Relaxed surfaces of Si (P63/mmc)

Miller indices refer to the conventional cell with roughly a = 3.8 Å, c = 6.3 Å. A slab's termination, or an adsorbate's site, needn't be the most stable one. Unless it was free, the lattice is the bulk crystal's, which may come from another functional.

A (10-10) slab (Si20), relaxed in r2SCAN:
20
Lattice="3.8325 0 0 0 6.342 0 0 0 28.1026" pbc="T T F"
Si 1.916 0.488 7.05
Si 1.916 2.683 7.05
Si 0 3.584 7.944
Si 0 5.929 7.944
Si 0 0.406 10.176
Si 0 2.765 10.176
Si 1.916 3.571 11.283
Si 1.916 5.942 11.283
Si 1.916 0.402 13.498
Si 1.916 2.769 13.498
Si 0 3.573 14.605
Si 0 5.94 14.605
Si 0 0.4 16.82
Si 0 2.771 16.82
Si 1.916 3.577 17.927
Si 1.916 5.936 17.927
Si 1.916 0.413 20.159
Si 1.916 2.758 20.159
Si 0 3.659 21.053
Si 0 5.854 21.053

A (21-30) slab (Si36), relaxed in r2SCAN:
36
Lattice="6.342 0 0 0 10.1399 0 0 0 24.5922" pbc="T T F"
Si 3.637 0.341 7.385
Si 5.876 0.341 7.385
Si 0.486 4.773 7.898
Si 2.685 4.773 7.898
Si 3.596 2.605 8.185
Si 5.917 2.605 8.185
Si 0.409 8.805 8.849
Si 2.762 8.805 8.849
Si 3.575 6.563 9.188
Si 5.938 6.563 9.188
Si 0.399 2.074 10.315
Si 2.772 2.074 10.315
Si 3.57 10.018 10.714
Si 5.943 10.018 10.714
Si 0.396 5.889 11.357
Si 2.775 5.889 11.357
Si 3.575 3.714 11.788
Si 5.938 3.714 11.788
Si 0.404 9.323 12.804
Si 2.767 9.323 12.804
Si 3.567 7.148 13.235
Si 5.946 7.148 13.235
Si 0.399 3.019 13.878
Si 2.772 3.019 13.878
Si 3.57 0.824 14.277
Si 5.943 0.824 14.277
Si 0.404 6.474 15.404
Si 2.767 6.474 15.404
Si 3.58 4.232 15.744
Si 5.933 4.232 15.744
Si 0.425 0.293 16.407
Si 2.746 0.293 16.407
Si 3.657 8.264 16.694
Si 5.856 8.264 16.694
Si 0.466 2.556 17.208
Si 2.705 2.556 17.208

A (20-21) slab (Si56), relaxed in r2SCAN:
56
Lattice="7.6651 0 0 1.9163 13.111 0 0 0 24.2207" pbc="T T F"
Si 1.99 0.029 6.849
Si 5.719 2.601 7.207
Si 6.459 9.884 7.191
Si 5.742 0.365 7.37
Si 1.912 12.219 7.636
Si 8.659 10.093 7.707
Si 5.827 12.095 7.712
Si 1.908 2.031 7.861
Si 1.885 6.227 8.143
Si 7.556 2.903 8.649
Si 3.906 2.913 8.668
Si 5.75 6.23 8.915
Si 1.883 8.418 9.06
Si 5.819 8.557 9.081
Si 3.702 5.198 9.243
Si 7.781 5.173 9.272
Si 1.869 12.399 10.04
Si 5.773 12.382 10.072
Si 3.821 9.073 10.232
Si 7.699 8.976 10.44
Si 3.852 1.568 10.63
Si 7.61 1.584 10.614
Si 3.813 11.347 10.861
Si 7.668 11.299 10.956
Si 3.854 5.424 11.629
Si 7.661 5.401 11.666
Si 1.897 2.093 11.806
Si 5.734 2.027 11.981
Si 3.856 7.722 12.186
Si 7.693 7.656 12.361
Si 1.93 4.348 12.501
Si 5.737 4.325 12.538
Si 3.839 11.561 13.21
Si 7.694 11.513 13.306
Si 5.738 8.181 13.537
Si 1.98 8.165 13.552
Si 1.892 0.773 13.727
Si 5.769 0.676 13.935
Si 1.973 10.461 14.127
Si 5.734 10.477 14.095
Si 1.81 4.576 14.895
Si 5.889 4.551 14.924
Si 3.771 1.192 15.086
Si 7.708 1.331 15.107
Si 3.841 3.519 15.252
Si 2.034 6.846 15.517
Si 5.685 6.836 15.499
Si 7.705 3.522 16.024
Si 7.682 7.718 16.306
Si 1.93 10.641 16.53
Si 5.68 10.765 16.455
Si 2.848 12.767 16.46
Si 3.848 9.384 16.797
Si 3.872 7.148 16.96
Si 5.048 12.976 16.976
Si 7.6 9.72 17.317

A (0001) slab (Si8), relaxed in r2SCAN:
8
Lattice="3.8325 0 0 -1.9163 3.3191 0 0 0 24.0329" pbc="T T F"
Si 0 2.213 6.966
Si 1.916 1.106 7.626
Si 1.916 1.106 10.045
Si 0 2.213 10.831
Si 0 2.213 13.202
Si 1.916 1.106 13.988
Si 1.916 1.106 16.407
Si 0 2.213 17.067

A (11-20) slab (Si28), relaxed in r2SCAN:
28
Lattice="6.342 0 0 0 6.6381 0 0 0 25.2176" pbc="T T F"
Si 3.608 2.116 6.725
Si 0.437 4.502 6.725
Si 5.761 2.529 7.296
Si 2.59 4.089 7.296
Si 2.797 1.128 8.718
Si 5.968 5.49 8.718
Si 0.443 1.059 8.763
Si 3.614 5.559 8.763
Si 3.584 2.199 10.666
Si 5.953 2.203 10.679
Si 0.413 4.42 10.666
Si 2.782 4.416 10.679
Si 0.417 1.086 12.596
Si 2.788 1.109 12.596
Si 3.588 5.532 12.596
Si 5.959 5.51 12.596
Si 3.584 2.199 14.525
Si 5.953 2.203 14.513
Si 0.413 4.42 14.525
Si 2.782 4.416 14.513
Si 0.443 1.059 16.429
Si 3.614 5.559 16.429
Si 2.797 1.128 16.473
Si 5.968 5.49 16.473
Si 5.761 2.529 17.895
Si 2.59 4.089 17.895
Si 3.608 2.116 18.467
Si 0.437 4.502 18.467

A (10-12) slab (Si28), relaxed in r2SCAN:
28
Lattice="3.8325 0 0 0 9.1807 0 0 0 28.8194" pbc="T T F"
Si 1.916 1.961 6.928
Si 1.916 4.399 7.598
Si 0 5.705 7.881
Si 0 1.081 8.076
Si 0 7.903 8.956
Si 1.916 3.809 9.902
Si 0 2.453 10.028
Si 1.916 7.676 10.36
Si 1.916 5.568 11.454
Si 0 1.401 12.087
Si 1.916 0.058 12.172
Si 0 5.282 12.802
Si 0 3.099 13.737
Si 1.916 8.223 14.287
Si 0 6.901 14.532
Si 1.916 2.845 15.082
Si 1.916 0.661 16.017
Si 0 5.886 16.647
Si 1.916 4.543 16.732
Si 0 0.375 17.366
Si 0 7.448 18.459
Si 1.916 3.491 18.792
Si 0 2.134 18.917
Si 1.916 7.221 19.863
Si 1.916 4.863 20.744
Si 1.916 0.238 20.939
Si 0 1.545 21.222
Si 0 3.982 21.891

A (10-13) slab (Si56), relaxed in r2SCAN:
56
Lattice="3.8325 0 0 0 23.6107 0 0 0 26.2817" pbc="T T F"
Si 1.916 2.609 6.948
Si 1.916 19.649 7.143
Si 0 1.457 7.534
Si 0 18.626 8.028
Si 0 7.964 8.154
Si 1.916 6.621 8.51
Si 1.916 11.626 8.474
Si 0 22.998 8.531
Si 1.916 21.613 8.556
Si 1.916 4.172 8.747
Si 0 10.263 8.688
Si 0 16.756 9.391
Si 0 3.54 10.011
Si 1.916 15.585 10.23
Si 0 1.075 10.393
Si 1.916 13.046 10.487
Si 0 19.087 10.566
Si 1.916 20.465 10.603
Si 1.916 7.555 10.701
Si 0 8.892 10.654
Si 1.916 0.573 11.712
Si 0 12.607 11.837
Si 0 4.71 12.094
Si 1.916 6.007 12.411
Si 1.916 16.591 12.416
Si 0 10.285 12.54
Si 1.916 21.911 12.476
Si 0 17.921 12.603
Si 1.916 1.913 13.679
Si 1.916 9.55 13.742
Si 0 21.534 13.806
Si 0 3.243 13.865
Si 0 13.828 13.871
Si 1.916 15.125 14.188
Si 1.916 7.227 14.444
Si 0 19.262 14.57
Si 1.916 10.943 15.628
Si 0 12.279 15.581
Si 1.916 0.747 15.716
Si 0 22.98 15.678
Si 0 6.789 15.795
Si 1.916 18.759 15.889
Si 0 4.249 16.052
Si 1.916 16.295 16.271
Si 1.916 3.079 16.891
Si 0 15.663 17.535
Si 1.916 9.572 17.594
Si 0 21.832 17.726
Si 0 8.208 17.808
Si 0 13.213 17.772
Si 1.916 20.447 17.75
Si 1.916 11.871 18.128
Si 1.916 1.209 18.254
Si 1.916 18.378 18.748
Si 0 0.185 19.138
Si 0 17.225 19.333

A (10-11) slab (Si40), relaxed in r2SCAN:
40
Lattice="3.8325 0 0 0 14.316 0 0 0 29.0328" pbc="T T F"
Si 0 12.231 7.727
Si 1.916 13.547 7.734
Si 1.916 1.505 7.912
Si 0 9.806 7.917
Si 0 1.981 9.192
Si 1.916 9.451 9.263
Si 1.916 5.439 9.874
Si 0 12.589 10.087
Si 0 4.174 10.182
Si 1.916 11.364 10.661
Si 1.916 7.605 10.812
Si 0 0.441 10.959
Si 0 7.779 12.201
Si 1.916 0.628 12.283
Si 0 3.982 12.607
Si 1.916 11.022 12.938
Si 1.916 2.777 13.252
Si 0 9.785 13.458
Si 0 6.037 13.812
Si 1.916 13.19 13.855
Si 1.916 6.202 15.221
Si 0 13.366 15.177
Si 1.916 2.455 15.575
Si 0 9.463 15.78
Si 0 1.218 16.094
Si 1.916 8.258 16.426
Si 1.916 4.461 16.832
Si 0 11.612 16.75
Si 1.916 11.799 18.074
Si 0 4.635 18.221
Si 0 0.876 18.372
Si 1.916 8.065 18.851
Si 1.916 13.967 18.945
Si 0 6.801 19.159
Si 0 2.789 19.77
Si 1.916 10.259 19.841
Si 1.916 2.434 21.115
Si 0 10.735 21.121
Si 1.916 0.009 21.306
Si 0 13.009 21.299
